Relaxed structures from a DFT study of these cases:
- isopropoxodimethylaluminium adsorbed on bare W(110)
- the reaction AlMe2(OiPr) → AlC4H10O* + CH3* (AlMe2(OiPr) = isopropoxodimethylaluminium) on bare W(110)
- the reaction AlMe2(OiPr) → AlMe(OiPr)* + Me* (AlMe2(OiPr) = isopropoxodimethylaluminium) on bare W(110)

They can include metastable forms and reference structures, such as a clean host or a free molecule. Learned potentials proposed many of the starting structures, and made any amorphous part.

A slab (AlC5H13OW64), relaxed in r2SCAN+rVV10 with the first 32 atoms held:
84
Lattice="10.9511 0 0 -3.6504 10.3248 0 0 0 27.5" pbc="T T F"
W 0.913 1.291 6
W 3.65 1.291 6
W 6.388 1.291 6
W 9.126 1.291 6
W 0 3.872 6
W 2.738 3.872 6
W 5.476 3.872 6
W 8.213 3.872 6
W -0.913 6.453 6
W 1.825 6.453 6
W 4.563 6.453 6
W 7.301 6.453 6
W -1.825 9.034 6
W 0.913 9.034 6
W 3.65 9.034 6
W 6.388 9.034 6
W 0 0 8.235
W 2.738 0 8.235
W 5.476 0 8.235
W 8.213 0 8.235
W -0.913 2.581 8.235
W 1.825 2.581 8.235
W 4.563 2.581 8.235
W 7.301 2.581 8.235
W -1.825 5.162 8.235
W 0.913 5.162 8.235
W 3.65 5.162 8.235
W 6.388 5.162 8.235
W -2.738 7.744 8.235
W 0 7.744 8.235
W 2.738 7.744 8.235
W 5.476 7.744 8.235
W 0.922 1.276 10.473
W 3.644 1.295 10.489
W 6.376 1.299 10.489
W 9.127 1.29 10.469
W 0.002 3.87 10.471
W 2.753 3.87 10.478
W 5.476 3.876 10.474
W 8.219 3.87 10.477
W -0.91 6.449 10.477
W 1.826 6.452 10.471
W 4.561 6.459 10.474
W 7.3 6.451 10.479
W -1.828 9.029 10.47
W 0.9 9.045 10.488
W 3.647 9.036 10.469
W 6.385 9.033 10.474
W -0.894 2.577 12.639
W 1.837 2.587 12.629
W 7.336 2.588 12.619
W -1.82 5.158 12.644
W 0.917 5.153 12.641
W 3.648 5.173 12.637
W 6.396 5.171 12.623
W -0.005 7.71 12.626
W 2.734 7.735 12.642
W 5.466 7.747 12.638
W 8.205 7.73 12.626
W 1.858 10.303 12.613
W 4.563 10.323 12.638
W 7.298 10.322 12.619
W 4.57 2.611 12.777
W -0.927 10.3 12.771
H 5.834 2.888 14.67
O -0.529 10.292 14.817
Al 3.063 1.8 14.987
H -0.315 8.28 15.104
C 4.989 2.446 15.235
H -2.641 8.944 15.654
C -0.503 9.172 15.733
H 5.422 1.584 15.751
H 4.757 3.236 15.958
H 1.597 9.422 16.139
C -1.848 9.022 16.404
H 0.97 1.985 16.476
C 1.994 2.362 16.531
H 1.939 3.453 16.58
C 0.655 9.344 16.688
H -1.86 8.115 17.013
H -2.058 9.879 17.046
H 0.522 10.24 17.301
H 0.718 8.483 17.355
H 2.434 2.012 17.472

A slab (AlC5H13OW64), relaxed in r2SCAN+rVV10 with the first 32 atoms held:
84
Lattice="10.9511 0 0 -3.6504 10.3248 0 0 0 27.5" pbc="T T F"
W 0.913 1.291 6
W 3.65 1.291 6
W 6.388 1.291 6
W 9.126 1.291 6
W 0 3.872 6
W 2.738 3.872 6
W 5.476 3.872 6
W 8.213 3.872 6
W -0.913 6.453 6
W 1.825 6.453 6
W 4.563 6.453 6
W 7.301 6.453 6
W -1.825 9.034 6
W 0.913 9.034 6
W 3.65 9.034 6
W 6.388 9.034 6
W 0 0 8.235
W 2.738 0 8.235
W 5.476 0 8.235
W 8.213 0 8.235
W -0.913 2.581 8.235
W 1.825 2.581 8.235
W 4.563 2.581 8.235
W 7.301 2.581 8.235
W -1.825 5.162 8.235
W 0.913 5.162 8.235
W 3.65 5.162 8.235
W 6.388 5.162 8.235
W -2.738 7.744 8.235
W 0 7.744 8.235
W 2.738 7.744 8.235
W 5.476 7.744 8.235
W 0.907 1.294 10.477
W 3.643 1.286 10.473
W 6.386 1.296 10.488
W 9.118 1.301 10.473
W -0.01 3.88 10.486
W 2.739 3.863 10.48
W 5.466 3.864 10.49
W 8.204 3.875 10.493
W 1.834 6.444 10.481
W -0.898 6.451 10.478
W 4.57 6.453 10.469
W 7.318 6.459 10.464
W -1.825 9.04 10.479
W 0.915 9.026 10.476
W 3.652 9.031 10.463
W 6.388 9.041 10.463
W 2.74 0.001 12.635
W 10.942 0.015 12.638
W 1.837 2.587 12.643
W 10.012 2.573 12.642
W 0.915 5.155 12.648
W -0.002 7.733 12.645
W 2.751 7.72 12.64
W -2.726 7.787 12.599
W 5.471 7.766 12.625
W 1.817 10.272 12.609
W 4.557 10.309 12.629
W 7.29 2.513 12.686
W 4.542 2.575 12.692
W 9.125 5.144 12.708
W 3.68 5.159 12.689
W 6.451 5.248 12.678
O 5.809 2.559 14.566
C 7.639 5.144 14.664
H 8.785 5.301 14.682
Al 5.176 4.309 14.842
H 5.867 0.533 14.918
H 7.593 4.245 15.295
H 7.355 6.009 15.272
C 5.807 1.451 15.539
H 3.658 1.458 15.668
H 7.948 1.545 15.731
C 4.525 1.428 16.334
C 7.061 1.538 16.372
C 4.941 4.854 16.702
H 5.066 5.939 16.759
H 4.478 0.497 16.903
H 7.123 0.673 17.035
H 4.472 2.261 17.036
H 7.056 2.441 16.987
H 3.931 4.631 17.055
H 5.65 4.401 17.399

A slab (AlC5H13OW64), relaxed in r2SCAN+rVV10 with the first 32 atoms held:
84
Lattice="10.9511 0 0 -3.6504 10.3248 0 0 0 27.5" pbc="T T F"
W 0.913 1.291 6
W 3.65 1.291 6
W 6.388 1.291 6
W 9.126 1.291 6
W 0 3.872 6
W 2.738 3.872 6
W 5.476 3.872 6
W 8.213 3.872 6
W -0.913 6.453 6
W 1.825 6.453 6
W 4.563 6.453 6
W 7.301 6.453 6
W -1.825 9.034 6
W 0.913 9.034 6
W 3.65 9.034 6
W 6.388 9.034 6
W 0 0 8.235
W 2.738 0 8.235
W 5.476 0 8.235
W 8.213 0 8.235
W -0.913 2.581 8.235
W 1.825 2.581 8.235
W 4.563 2.581 8.235
W 7.301 2.581 8.235
W -1.825 5.162 8.235
W 0.913 5.162 8.235
W 3.65 5.162 8.235
W 6.388 5.162 8.235
W -2.738 7.744 8.235
W 0 7.744 8.235
W 2.738 7.744 8.235
W 5.476 7.744 8.235
W 0.912 1.286 10.475
W 3.634 1.292 10.475
W 6.387 1.292 10.468
W 9.12 1.291 10.478
W 0.013 3.865 10.489
W 2.745 3.867 10.492
W 5.465 3.889 10.474
W 8.213 3.872 10.469
W 1.841 6.442 10.492
W -0.91 6.451 10.467
W 4.563 6.456 10.476
W 7.304 6.454 10.472
W -1.824 9.029 10.474
W 0.913 9.034 10.47
W 3.647 9.037 10.478
W 6.39 9.035 10.478
W 5.471 0.01 12.632
W 8.209 0.007 12.639
W 4.554 2.566 12.616
W 7.282 2.583 12.64
W 10.004 2.577 12.62
W -1.827 5.164 12.637
W 0.884 5.18 12.61
W 6.396 5.163 12.617
W -2.729 7.74 12.637
W -0.006 7.75 12.633
W 2.741 7.769 12.639
W 5.488 7.756 12.623
W -0.912 10.314 12.638
W 7.295 10.319 12.624
W 1.819 2.556 12.78
W 3.67 5.192 12.8
H 0.519 2.358 14.706
O 3.378 5.123 14.88
Al 3.356 3.284 14.97
H 3.119 7.87 15.011
C 1.4 2.752 15.246
H 5.428 6.926 15.37
H 1.684 7.004 15.657
H 1.034 3.65 15.757
C 2.73 7.25 15.842
H 1.598 1.963 15.98
C 3.579 6.012 16.01
C 5.047 6.323 16.202
H 5.639 5.409 16.258
H 5.462 2.907 16.42
C 4.401 2.668 16.515
H 4.322 1.581 16.602
H 2.795 7.885 16.729
H 3.216 5.449 16.879
H 5.19 6.892 17.123
H 4.039 3.1 17.455

A slab (AlC5H13OW64), relaxed in r2SCAN+rVV10 with the first 32 atoms held:
84
Lattice="10.9511 0 0 -3.6504 10.3248 0 0 0 27.5" pbc="T T F"
W 0.913 1.291 6
W 3.65 1.291 6
W 6.388 1.291 6
W 9.126 1.291 6
W 0 3.872 6
W 2.738 3.872 6
W 5.476 3.872 6
W 8.213 3.872 6
W -0.913 6.453 6
W 1.825 6.453 6
W 4.563 6.453 6
W 7.301 6.453 6
W -1.825 9.034 6
W 0.913 9.034 6
W 3.65 9.034 6
W 6.388 9.034 6
W 0 0 8.235
W 2.738 0 8.235
W 5.476 0 8.235
W 8.213 0 8.235
W -0.913 2.581 8.235
W 1.825 2.581 8.235
W 4.563 2.581 8.235
W 7.301 2.581 8.235
W -1.825 5.162 8.235
W 0.913 5.162 8.235
W 3.65 5.162 8.235
W 6.388 5.162 8.235
W -2.738 7.744 8.235
W 0 7.744 8.235
W 2.738 7.744 8.235
W 5.476 7.744 8.235
W 0.899 1.281 10.458
W 3.643 1.29 10.475
W 6.375 1.302 10.479
W 9.123 1.29 10.474
W 0.001 3.873 10.478
W 2.757 3.865 10.493
W 5.455 3.881 10.496
W 8.216 3.87 10.475
W 1.843 6.44 10.487
W -0.909 6.452 10.475
W 4.563 6.456 10.471
W 7.305 6.452 10.474
W -1.825 9.032 10.479
W 0.913 9.034 10.47
W 3.651 9.037 10.467
W 6.388 9.032 10.477
W 0.006 0.016 12.635
W 8.213 0.014 12.635
W 1.793 2.55 12.619
W -0.912 2.582 12.65
W 7.326 2.591 12.62
W 0.89 5.148 12.629
W -1.817 5.169 12.643
W 6.415 5.181 12.607
W -2.729 7.749 12.645
W -0.004 7.738 12.636
W 2.742 7.766 12.628
W 5.489 7.762 12.617
W -0.913 10.31 12.639
W 1.825 10.307 12.609
W 4.553 2.551 12.782
W 3.68 5.217 12.794
H 5.661 1.942 14.655
Al 3.034 3.385 14.939
O 3.524 5.16 14.864
H 2.983 7.859 15.096
C 4.841 2.447 15.214
H 5.394 7.218 15.272
H 5.353 3.207 15.812
H 1.717 6.834 15.833
H 4.462 1.65 15.863
C 2.743 7.188 15.94
H 5.863 5.673 15.998
C 3.727 6.043 15.999
C 5.164 6.508 16.076
H 1.472 2.065 16.478
C 1.896 3.071 16.506
H 1.06 3.774 16.533
H 2.818 7.802 16.841
H 3.501 5.425 16.876
H 5.337 7.022 17.024
H 2.459 3.17 17.44

A slab (AlC5H13OW64), relaxed in r2SCAN+rVV10 with the first 32 atoms held:
84
Lattice="10.9511 0 0 -3.6504 10.3248 0 0 0 27.5" pbc="T T F"
W 0.913 1.291 6
W 3.65 1.291 6
W 6.388 1.291 6
W 9.126 1.291 6
W 0 3.872 6
W 2.738 3.872 6
W 5.476 3.872 6
W 8.213 3.872 6
W -0.913 6.453 6
W 1.825 6.453 6
W 4.563 6.453 6
W 7.301 6.453 6
W -1.825 9.034 6
W 0.913 9.034 6
W 3.65 9.034 6
W 6.388 9.034 6
W 0 0 8.235
W 2.738 0 8.235
W 5.476 0 8.235
W 8.213 0 8.235
W -0.913 2.581 8.235
W 1.825 2.581 8.235
W 4.563 2.581 8.235
W 7.301 2.581 8.235
W -1.825 5.162 8.235
W 0.913 5.162 8.235
W 3.65 5.162 8.235
W 6.388 5.162 8.235
W -2.738 7.744 8.235
W 0 7.744 8.235
W 2.738 7.744 8.235
W 5.476 7.744 8.235
W 2.748 3.89 10.447
W 0.918 1.285 10.48
W 3.653 1.293 10.485
W 6.386 1.291 10.475
W 9.133 1.291 10.483
W -0.002 3.873 10.477
W 5.481 3.869 10.48
W 8.223 3.867 10.48
W -0.913 6.453 10.474
W 1.821 6.458 10.472
W 4.557 6.454 10.468
W 7.297 6.451 10.481
W -1.834 9.039 10.492
W 0.894 9.043 10.488
W 3.646 9.03 10.475
W 6.382 9.026 10.471
W 5.477 0.003 12.632
W 8.15 0.03 12.633
W 1.855 2.641 12.585
W 4.568 2.586 12.649
W 7.3 2.582 12.641
W 6.394 5.147 12.64
W 0.903 5.174 12.642
W 3.649 5.165 12.617
W 9.119 5.155 12.634
W -0.006 7.729 12.63
W 2.75 7.754 12.642
W -0.901 2.556 12.71
W -2.721 7.705 12.656
W 5.47 7.76 12.657
W 7.237 10.283 12.665
W -0.9 10.319 12.803
C 6.959 8.539 14.339
Al 1.28 1.273 14.729
H 5.989 8.139 14.746
H 6.964 9.612 14.708
H 9.933 2.658 14.896
H 7.745 8.032 14.937
H -0.101 9.714 14.862
C -0.946 10.266 15.318
H -1.512 9.523 15.885
H 3.203 0.631 16.011
C -0.783 2.476 16.007
H 8.806 0.811 16.058
O 0.355 1.672 16.127
H 0.317 4.32 16.118
H 8.052 2.372 16.422
H -1.417 4.492 16.453
C 8.951 1.768 16.563
C -0.545 3.85 16.597
H 9.093 1.581 17.63
H -0.342 3.758 17.666

A slab (AlC5H13OW64), relaxed in r2SCAN+rVV10 with the first 32 atoms held:
84
Lattice="10.9511 0 0 -3.6504 10.3248 0 0 0 27.5" pbc="T T F"
W 0.913 1.291 6
W 3.65 1.291 6
W 6.388 1.291 6
W 9.126 1.291 6
W 0 3.872 6
W 2.738 3.872 6
W 5.476 3.872 6
W 8.213 3.872 6
W -0.913 6.453 6
W 1.825 6.453 6
W 4.563 6.453 6
W 7.301 6.453 6
W -1.825 9.034 6
W 0.913 9.034 6
W 3.65 9.034 6
W 6.388 9.034 6
W 0 0 8.235
W 2.738 0 8.235
W 5.476 0 8.235
W 8.213 0 8.235
W -0.913 2.581 8.235
W 1.825 2.581 8.235
W 4.563 2.581 8.235
W 7.301 2.581 8.235
W -1.825 5.162 8.235
W 0.913 5.162 8.235
W 3.65 5.162 8.235
W 6.388 5.162 8.235
W -2.738 7.744 8.235
W 0 7.744 8.235
W 2.738 7.744 8.235
W 5.476 7.744 8.235
W 0.911 1.289 10.48
W 3.651 1.287 10.474
W 6.387 1.291 10.469
W 9.122 1.296 10.478
W -0.005 3.873 10.477
W 2.734 3.867 10.471
W 5.459 3.876 10.474
W 8.211 3.873 10.471
W 1.84 6.444 10.488
W 4.57 6.449 10.489
W -0.913 6.453 10.471
W 7.294 6.466 10.479
W -1.819 9.034 10.474
W 0.916 9.032 10.469
W 3.662 9.026 10.489
W 6.393 9.037 10.474
W 0.006 0.01 12.623
W 5.474 0 12.637
W 8.207 0.035 12.619
W 1.816 2.569 12.626
W 4.561 2.577 12.62
W 7.291 2.597 12.64
W 10.033 2.584 12.645
W 0.883 5.146 12.625
W 6.39 5.175 12.629
W 9.116 5.164 12.641
W -2.726 7.745 12.637
W -0.007 7.737 12.642
W 2.707 7.767 12.613
W -0.906 10.317 12.638
W 3.631 5.141 12.772
W 5.501 7.76 12.776
H 5.361 9.04 14.673
O 3.489 5.514 14.817
Al 5.237 6.069 14.987
H 1.518 5.052 15.099
C 5.208 8.098 15.239
H 2.913 3.085 15.675
C 2.419 5.177 15.731
H 4.249 8.233 15.748
H 6.025 8.135 15.968
H 1.957 7.246 16.112
C 2.721 3.866 16.417
H 6.103 4.144 16.46
C 6.129 5.234 16.521
H 7.179 5.534 16.559
C 2.191 6.337 16.673
H 1.87 3.56 17.027
H 3.599 3.959 17.06
H 1.351 6.117 17.334
H 3.075 6.513 17.292
H 5.665 5.533 17.468

A slab (AlC5H13OW64), relaxed in r2SCAN+rVV10 with the first 32 atoms held:
84
Lattice="10.9511 0 0 -3.6504 10.3248 0 0 0 27.5" pbc="T T F"
W 0.913 1.291 6
W 3.65 1.291 6
W 6.388 1.291 6
W 9.126 1.291 6
W 0 3.872 6
W 2.738 3.872 6
W 5.476 3.872 6
W 8.213 3.872 6
W -0.913 6.453 6
W 1.825 6.453 6
W 4.563 6.453 6
W 7.301 6.453 6
W -1.825 9.034 6
W 0.913 9.034 6
W 3.65 9.034 6
W 6.388 9.034 6
W 0 0 8.235
W 2.738 0 8.235
W 5.476 0 8.235
W 8.213 0 8.235
W -0.913 2.581 8.235
W 1.825 2.581 8.235
W 4.563 2.581 8.235
W 7.301 2.581 8.235
W -1.825 5.162 8.235
W 0.913 5.162 8.235
W 3.65 5.162 8.235
W 6.388 5.162 8.235
W -2.738 7.744 8.235
W 0 7.744 8.235
W 2.738 7.744 8.235
W 5.476 7.744 8.235
W 0.926 1.284 10.487
W 3.656 1.279 10.478
W 6.393 1.299 10.469
W 9.13 1.29 10.469
W 0.006 3.869 10.472
W 2.748 3.865 10.492
W 5.478 3.881 10.478
W 8.219 3.878 10.479
W -0.911 6.447 10.474
W 1.827 6.452 10.47
W 4.564 6.454 10.484
W 7.31 6.455 10.471
W -1.827 9.032 10.473
W 0.898 9.038 10.476
W 3.644 9.036 10.473
W 6.383 9.034 10.477
W 7.354 2.533 12.629
W -0.902 2.575 12.644
W 1.824 2.614 12.633
W 9.113 5.142 12.64
W 0.92 5.161 12.637
W 0.001 7.73 12.615
W 8.196 7.715 12.616
W 2.741 7.757 12.646
W 5.462 7.751 12.636
W 4.559 10.319 12.649
W 7.279 10.314 12.628
W 5.49 0.032 12.662
W 4.587 2.612 12.72
W 6.385 5.141 12.671
W 3.635 5.196 12.673
W -0.93 10.288 12.749
C 4.892 4.412 14.364
H 4.847 3.318 14.699
H 5.892 4.761 14.749
O 2.556 0.223 14.841
Al 4.236 0.895 14.919
H 4.146 4.912 15.01
H -3.103 10.211 15.02
H -1.864 8.185 15.702
C -2.226 10.305 15.696
H 1.094 2.083 16.005
C -2.035 8.992 16.419
C 1.201 1.171 16.599
C 4.834 1.254 16.746
H 5.91 1.436 16.768
H -2.924 8.751 17.005
H -1.176 9.049 17.092
H 0.286 1.031 17.177
H 4.339 2.136 17.164
H 2.034 1.291 17.294
H 4.623 0.414 17.414

A slab (AlC5H13OW64), relaxed in r2SCAN+rVV10 with the first 32 atoms held:
84
Lattice="10.9511 0 0 -3.6504 10.3248 0 0 0 27.5" pbc="T T F"
W 0.913 1.291 6
W 3.65 1.291 6
W 6.388 1.291 6
W 9.126 1.291 6
W 0 3.872 6
W 2.738 3.872 6
W 5.476 3.872 6
W 8.213 3.872 6
W -0.913 6.453 6
W 1.825 6.453 6
W 4.563 6.453 6
W 7.301 6.453 6
W -1.825 9.034 6
W 0.913 9.034 6
W 3.65 9.034 6
W 6.388 9.034 6
W 0 0 8.235
W 2.738 0 8.235
W 5.476 0 8.235
W 8.213 0 8.235
W -0.913 2.581 8.235
W 1.825 2.581 8.235
W 4.563 2.581 8.235
W 7.301 2.581 8.235
W -1.825 5.162 8.235
W 0.913 5.162 8.235
W 3.65 5.162 8.235
W 6.388 5.162 8.235
W -2.738 7.744 8.235
W 0 7.744 8.235
W 2.738 7.744 8.235
W 5.476 7.744 8.235
W 0.928 1.279 10.48
W 3.652 1.282 10.484
W 6.39 1.295 10.488
W 9.127 1.295 10.484
W 0.002 3.867 10.477
W 2.738 3.878 10.469
W 5.493 3.882 10.466
W 8.225 3.872 10.483
W -0.911 6.447 10.48
W 1.826 6.451 10.47
W 4.561 6.455 10.472
W 7.299 6.453 10.482
W -1.829 9.028 10.473
W 0.9 9.033 10.48
W 3.647 9.034 10.476
W 6.387 9.033 10.472
W -0.887 2.551 12.647
W 4.546 2.622 12.649
W 0.914 5.14 12.639
W 3.643 5.168 12.641
W 6.367 5.179 12.643
W -0.004 7.712 12.617
W 5.473 7.739 12.641
W 8.206 7.725 12.626
W 2.739 7.756 12.642
W -3.633 10.319 12.632
W 1.903 10.319 12.644
W 4.623 10.299 12.645
W 1.862 2.594 12.657
W 7.303 2.556 12.715
W 9.127 5.131 12.664
W -0.924 10.303 12.775
H 7.627 4.265 13.762
C 5.638 1.716 14.287
H 5.684 0.627 14.632
O 3.146 0.017 14.825
Al 3.502 1.812 14.95
H 6.285 2.2 15.036
H -0.67 8.342 15.195
C -0.613 9.266 15.795
H -2.751 9.478 15.884
H 1.519 9.067 16.031
C 0.633 9.225 16.65
C -1.9 9.434 16.57
C 3.133 2.598 16.696
H 3.517 3.621 16.72
H 2.056 2.655 16.878
H 1.773 0.027 17.16
H -2.045 8.589 17.245
H 0.749 10.152 17.218
H 0.564 8.399 17.359
H 3.582 2.054 17.532

A slab (AlC5H13OW64), relaxed in r2SCAN+rVV10 with the first 32 atoms held:
84
Lattice="10.9511 0 0 -3.6504 10.3248 0 0 0 27.5" pbc="T T F"
W 0.913 1.291 6
W 3.65 1.291 6
W 6.388 1.291 6
W 9.126 1.291 6
W 0 3.872 6
W 2.738 3.872 6
W 5.476 3.872 6
W 8.213 3.872 6
W -0.913 6.453 6
W 1.825 6.453 6
W 4.563 6.453 6
W 7.301 6.453 6
W -1.825 9.034 6
W 0.913 9.034 6
W 3.65 9.034 6
W 6.388 9.034 6
W 0 0 8.235
W 2.738 0 8.235
W 5.476 0 8.235
W 8.213 0 8.235
W -0.913 2.581 8.235
W 1.825 2.581 8.235
W 4.563 2.581 8.235
W 7.301 2.581 8.235
W -1.825 5.162 8.235
W 0.913 5.162 8.235
W 3.65 5.162 8.235
W 6.388 5.162 8.235
W -2.738 7.744 8.235
W 0 7.744 8.235
W 2.738 7.744 8.235
W 5.476 7.744 8.235
W 0.913 1.289 10.473
W 3.646 1.287 10.477
W 6.374 1.29 10.481
W 9.123 1.289 10.477
W -0.001 3.879 10.484
W 2.751 3.863 10.483
W 5.475 3.861 10.489
W 8.214 3.881 10.485
W 1.825 6.45 10.478
W -0.901 6.453 10.48
W 4.563 6.458 10.467
W 7.319 6.461 10.464
W -1.825 9.035 10.481
W 0.909 9.031 10.477
W 3.651 9.032 10.473
W 6.387 9.036 10.472
W 10.946 0 12.642
W -0.86 2.55 12.639
W 1.834 2.579 12.633
W 0.908 5.15 12.648
W 6.37 5.199 12.648
W -0.009 7.727 12.643
W 2.749 7.727 12.635
W 8.209 7.749 12.632
W 5.468 7.751 12.64
W -0.911 10.313 12.633
W 1.801 10.305 12.629
W 7.373 2.585 12.663
W 9.106 5.147 12.698
W 3.679 5.185 12.659
W 4.578 10.32 12.652
W 4.528 2.585 12.785
H 6.936 0.894 13.72
C 7.461 4.333 14.299
H 7.514 3.252 14.659
O 4.989 2.624 14.836
Al 5.339 4.422 14.961
H 8.15 4.835 15.002
H 4.815 0.629 15.233
C 4.842 1.564 15.819
H 2.701 1.755 15.818
H 6.967 1.4 16.163
C 3.523 1.732 16.538
C 6.047 1.549 16.732
C 4.945 5.221 16.697
H 5.278 6.263 16.691
H 3.869 5.228 16.893
H 3.515 2.66 17.113
H 3.359 0.897 17.221
H 6.122 2.482 17.296
H 5.956 0.729 17.446
H 5.433 4.721 17.537

A slab (AlC5H13OW64), relaxed in r2SCAN+rVV10 with the first 32 atoms held:
84
Lattice="10.9511 0 0 -3.6504 10.3248 0 0 0 27.5" pbc="T T F"
W 0.913 1.291 6
W 3.65 1.291 6
W 6.388 1.291 6
W 9.126 1.291 6
W 0 3.872 6
W 2.738 3.872 6
W 5.476 3.872 6
W 8.213 3.872 6
W -0.913 6.453 6
W 1.825 6.453 6
W 4.563 6.453 6
W 7.301 6.453 6
W -1.825 9.034 6
W 0.913 9.034 6
W 3.65 9.034 6
W 6.388 9.034 6
W 0 0 8.235
W 2.738 0 8.235
W 5.476 0 8.235
W 8.213 0 8.235
W -0.913 2.581 8.235
W 1.825 2.581 8.235
W 4.563 2.581 8.235
W 7.301 2.581 8.235
W -1.825 5.162 8.235
W 0.913 5.162 8.235
W 3.65 5.162 8.235
W 6.388 5.162 8.235
W -2.738 7.744 8.235
W 0 7.744 8.235
W 2.738 7.744 8.235
W 5.476 7.744 8.235
W 0.907 1.29 10.474
W 3.649 1.288 10.473
W 6.378 1.301 10.487
W 9.122 1.295 10.472
W -0.001 3.873 10.47
W 2.746 3.859 10.476
W 5.463 3.873 10.478
W 8.203 3.879 10.492
W 1.829 6.447 10.473
W -0.912 6.454 10.484
W 4.57 6.46 10.469
W 7.308 6.458 10.478
W -1.827 9.043 10.471
W 0.914 9.029 10.477
W 3.649 9.038 10.469
W 6.392 9.041 10.479
W 8.204 0.008 12.644
W -0.915 2.588 12.637
W 1.813 2.578 12.615
W 7.333 2.591 12.633
W 0.924 5.17 12.646
W 0.012 7.733 12.636
W 2.733 7.738 12.649
W 5.413 7.778 12.629
W -0.933 10.3 12.617
W 1.822 10.301 12.628
W 7.286 10.305 12.64
W 4.536 2.553 12.749
W -1.788 5.159 12.672
W 3.676 5.187 12.661
W 6.409 5.195 12.719
W 8.195 7.733 12.671
C 8.004 6.081 14.364
H 6.986 5.673 14.696
H 7.997 7.139 14.75
O 4.845 2.487 14.84
Al 4.9 4.295 14.92
H 5.183 0.479 15.026
H 8.722 5.544 15.012
H 2.865 0.983 15.706
C 4.985 1.341 15.7
H 7.081 1.714 16.006
C 3.683 1.094 16.423
C 6.184 1.523 16.602
C 5.028 4.984 16.745
H 4.845 6.06 16.759
H 3.748 0.181 17.018
H 3.452 1.93 17.088
H 6.349 0.616 17.186
H 6.02 4.81 17.173
H 6.027 2.355 17.291
H 4.298 4.512 17.41
